Relaxed structures: I-42d AgInS2(110) on P42/mnm SnO2(100)

2 cells of AgInS2(110) on 6 of SnO2(100), with [1-10] along [01-2]; the film is strained by +2.8% and −4.7% in the plane and +0.6% along its normal. The learned potential PET-MAD placed the film on the substrate, for up to three pairs of terminations. DFT then relaxed up to 6 Å on each side of the interface, with the rest of the substrate held and the rest of the film rigid, and the same atoms of each slab alone.

The interface (22 Ag, 22 In, 96 O, 44 S and 48 Sn atoms), relaxed in r2SCAN+rVV10:
232
Lattice="6.4097 4.7519 0 -6.4097 9.5039 0 0 0 56" pbc="T T F"
O -0.001 1.725 7.319
O -3.206 6.477 7.319
O -0.001 6.477 7.319
O 3.204 6.477 7.319
O -3.206 11.229 7.319
O -0.001 11.229 7.319
Sn 1.601 2.321 8.354
Sn -1.603 7.073 8.354
Sn 1.601 7.073 8.354
Sn 4.806 7.073 8.354
Sn -1.603 11.825 8.354
Sn 1.601 11.825 8.354
O 0 3.425 9.213
O 3.205 3.425 9.213
O -3.205 8.177 9.213
O 0 8.177 9.213
O 3.205 8.177 9.213
O 0 12.929 9.213
O -1.604 5.725 9.871
O 1.601 5.725 9.871
O 4.806 5.725 9.871
O -4.809 10.477 9.871
O -1.604 10.477 9.871
O 1.601 10.477 9.871
Sn -0.001 0.005 10.755
Sn -3.206 4.757 10.755
Sn -0.001 4.757 10.755
Sn 3.203 4.757 10.755
Sn -3.206 9.509 10.755
Sn -0.001 9.509 10.755
O -1.604 3.822 11.663
O 1.601 3.822 11.663
O 4.806 3.822 11.663
O -4.809 8.574 11.663
O -1.604 8.574 11.663
O 1.601 8.574 11.663
O 0 1.451 12.214
O -3.205 6.203 12.214
O 0 6.203 12.214
O 3.205 6.203 12.214
O -3.205 10.955 12.214
O 0 10.955 12.214
Sn -1.602 2.376 13.127
Sn 1.602 2.376 13.127
Sn -4.807 7.128 13.127
Sn -1.602 7.128 13.127
Sn 1.602 7.128 13.127
Sn -1.602 11.88 13.127
O 0 3.3 14.051
O 3.205 3.3 14.051
O -3.205 8.052 14.051
O 0 8.052 14.051
O 3.205 8.052 14.051
O 0 12.803 14.051
O -1.602 5.676 14.58
O 1.602 5.676 14.58
O 4.807 5.676 14.58
O -4.807 10.427 14.58
O -1.602 10.427 14.58
O 1.602 10.427 14.58
Sn 0 0 15.503
Sn -3.205 4.752 15.503
Sn 0 4.752 15.503
Sn 3.205 4.752 15.503
Sn -3.205 9.504 15.503
Sn 0 9.504 15.503
O -1.602 3.828 16.427
O 1.602 3.828 16.427
O 4.807 3.828 16.427
O -4.807 8.58 16.427
O -1.602 8.58 16.427
O 1.602 8.58 16.427
O 0 1.452 16.956
O -3.205 6.204 16.956
O 0 6.204 16.956
O 3.205 6.204 16.956
O -3.205 10.956 16.956
O 0 10.956 16.956
Sn -1.602 2.376 17.879
Sn 1.602 2.376 17.879
Sn -4.807 7.128 17.879
Sn -1.602 7.128 17.879
Sn 1.602 7.128 17.879
Sn -1.602 11.88 17.879
O 0 3.3 18.803
O 3.205 3.3 18.803
O -3.205 8.052 18.803
O 0 8.052 18.803
O 3.205 8.052 18.803
O 0 12.803 18.803
O -1.602 5.676 19.332
O 1.602 5.676 19.332
O 4.807 5.676 19.332
O -4.807 10.427 19.332
O -1.602 10.427 19.332
O 1.602 10.427 19.332
Sn 0 0 20.255
Sn -3.205 4.752 20.255
Sn 0 4.752 20.255
Sn 3.205 4.752 20.255
Sn -3.205 9.504 20.255
Sn 0 9.504 20.255
O -1.601 3.815 21.149
O 1.604 8.544 21.141
O -4.801 8.561 21.141
O 1.601 3.837 21.175
O 4.808 3.816 21.152
O -1.61 8.574 21.176
O 0.026 1.439 21.746
O -0.035 6.166 21.741
O 3.211 6.17 21.721
O 0.001 10.916 21.747
O -3.216 10.959 21.73
O -3.19 6.176 21.756
Sn -1.589 2.4 22.602
Sn -4.789 7.139 22.603
Sn 1.588 7.057 22.6
Sn -1.626 11.89 22.622
Sn 1.62 2.439 22.672
Sn -1.609 7.168 22.678
O 3.158 8.08 23.424
O 0.008 12.851 23.409
O -0.006 3.382 23.533
O 3.227 3.41 23.546
O -3.226 8.135 23.543
O 0.052 8.118 23.453
O 4.792 5.814 24.115
O -1.615 5.794 24.196
O 1.61 10.542 24.182
O -4.775 10.574 24.178
O -1.592 10.589 24.212
O 1.571 5.756 24.254
Sn 6.395 4.758 24.799
Sn 3.199 9.424 24.884
Sn -0.013 9.482 24.947
Sn -0.025 4.68 25.133
Sn 3.221 4.777 25.14
Sn -3.142 9.478 25.146
O -1.732 3.77 25.821
O -1.468 8.489 25.821
O -4.925 8.701 25.849
O 4.923 3.991 25.921
O 1.657 3.719 26.016
O 1.582 8.766 26.005
S 3.378 6.252 27.303
S -0.231 5.573 27.506
S -3.032 10.414 27.505
S 0.642 11.389 27.619
In 1.331 7.486 27.676
In -5.057 8.996 27.96
Ag -1.48 12.467 28.028
In 1.397 3.688 28.19
Ag -2.345 3.909 28.156
S 0.248 1.524 28.921
Ag -2.323 8.376 28.881
S -2.949 5.933 29.547
S 3.41 3.92 29.637
S 0.163 8.301 29.668
Ag 4.395 6.279 29.872
In 1.009 10.573 29.909
S 0.36 4.447 31.138
Ag -5.554 10.01 31.214
S -2.979 9.603 31.395
In -2.319 11.961 31.512
S 0.168 12.215 31.515
In -1.938 4.922 31.61
S 3.258 7.462 31.655
Ag 0.745 6.763 31.79
S 3.401 3.751 33.487
S -3.009 6.127 33.487
In 4.131 6.11 33.514
In -2.279 8.486 33.514
S 0.178 1.315 33.58
Ag 0.856 3.746 33.558
S 0.178 8.443 33.58
Ag 0.856 10.874 33.558
Ag -2.354 4.93 35.606
In 0.928 7.3 35.64
S 3.385 7.252 35.576
S -3.024 9.628 35.576
In -5.482 9.676 35.64
Ag -2.354 12.058 35.606
S 0.192 4.942 35.671
S 0.192 12.07 35.671
S 0.196 1.375 37.666
In 0.926 3.735 37.694
Ag 4.061 6.122 37.737
Ag -2.349 8.498 37.737
S 0.196 8.503 37.666
In 0.926 10.862 37.694
S 3.383 3.691 37.76
S -3.026 6.067 37.76
In -2.277 4.924 39.82
S 0.181 4.876 39.755
Ag 0.851 7.306 39.786
Ag -5.559 9.682 39.786
S 0.181 12.004 39.755
In -2.277 12.052 39.82
S 3.397 7.318 39.85
S -3.013 9.694 39.85
S 3.401 3.751 41.846
S -3.009 6.127 41.846
S 0.178 1.315 41.939
Ag 0.856 3.746 41.917
In 4.131 6.11 41.873
S 0.178 8.443 41.939
In -2.279 8.486 41.873
Ag 0.856 10.874 41.917
Ag -2.371 4.875 43.937
Ag -2.371 12.002 43.937
S 0.194 4.92 44.028
S 3.376 7.197 43.985
In 0.908 7.276 43.982
S -3.034 9.573 43.985
In -5.502 9.652 43.982
S 0.194 12.048 44.028
S 0.102 1.449 45.92
S 0.102 8.577 45.92
In 1.066 3.732 46.028
In 1.066 10.86 46.028
S 3.517 3.794 46.081
S -2.892 6.17 46.081
Ag 3.964 6.393 46.395
Ag -2.445 8.768 46.395
Ag 1.179 7.032 47.511
Ag -5.231 9.408 47.511
In -2.103 4.437 47.617
In -2.103 11.565 47.617
S 0.255 4.769 48.1
S 0.255 11.897 48.1
S 3.341 7.305 48.638
S -3.069 9.681 48.638

The strained slab of I-42d AgInS2(110) alone (22 Ag, 22 In and 44 S atoms), relaxed in r2SCAN+rVV10:
88
Lattice="6.4097 4.7519 0 -6.4097 9.5039 0 0 0 35.84" pbc="T T F"
S 3.372 7.258 6.996
S -3.033 9.631 6.996
S 0.195 4.83 7.521
S 0.197 11.956 7.521
In 1.267 6.95 8.023
In -5.139 9.324 8.023
Ag -2.281 4.506 8.118
Ag -2.28 11.633 8.118
Ag 3.928 6.407 9.282
Ag -2.481 8.785 9.285
S 0.078 1.319 9.548
In 0.932 3.639 9.535
In 0.932 10.767 9.536
S 0.078 8.447 9.553
S 3.389 3.85 9.696
S -3.02 6.226 9.698
S 0.198 4.843 11.594
S 0.197 11.972 11.594
In -2.252 4.942 11.674
Ag 0.884 7.269 11.661
S 3.435 7.32 11.651
Ag -5.529 9.648 11.658
S -2.977 9.697 11.653
In -2.253 12.07 11.674
S 3.412 3.765 13.69
S -2.997 6.141 13.69
In 4.142 6.124 13.717
In -2.268 8.5 13.717
S 0.19 1.328 13.783
Ag 0.868 3.759 13.76
S 0.19 8.456 13.783
Ag 0.868 10.887 13.76
Ag -2.342 4.943 15.809
In 0.939 7.313 15.843
S 3.397 7.265 15.779
S -3.013 9.641 15.779
In -5.47 9.689 15.843
Ag -2.342 12.071 15.809
S 0.203 4.955 15.874
S 0.204 12.083 15.874
S 0.207 1.389 17.869
In 0.937 3.748 17.896
Ag 4.072 6.135 17.94
Ag -2.337 8.511 17.94
S 0.207 8.517 17.869
In 0.937 10.876 17.896
S 3.395 3.704 17.962
S -3.015 6.08 17.962
In -2.266 4.937 20.023
S 0.192 4.889 19.958
Ag 0.863 7.319 19.988
Ag -5.547 9.695 19.988
S 0.192 12.017 19.958
In -2.266 12.065 20.023
S 3.408 7.331 20.053
S -3.001 9.707 20.053
S 3.412 3.765 22.049
S -2.997 6.141 22.049
S 0.19 1.328 22.142
Ag 0.868 3.759 22.119
In 4.142 6.124 22.076
In -2.268 8.5 22.076
S 0.19 8.456 22.142
Ag 0.868 10.887 22.119
Ag -2.36 4.888 24.139
Ag -2.36 12.016 24.139
S 0.206 4.934 24.231
S 3.387 7.211 24.188
In 0.919 7.289 24.185
S -3.022 9.587 24.188
In -5.49 9.665 24.185
S 0.206 12.061 24.231
S 0.113 1.462 26.122
S 0.113 8.59 26.122
In 1.077 3.745 26.23
In 1.077 10.873 26.23
S 3.529 3.808 26.283
S -2.881 6.183 26.283
Ag 3.976 6.406 26.597
Ag -2.434 8.782 26.597
Ag 1.191 7.045 27.713
Ag -5.219 9.421 27.713
In -2.092 4.451 27.82
In -2.092 11.579 27.82
S 0.267 4.782 28.303
S 0.267 11.91 28.303
S 3.352 7.318 28.841
S -3.057 9.694 28.841
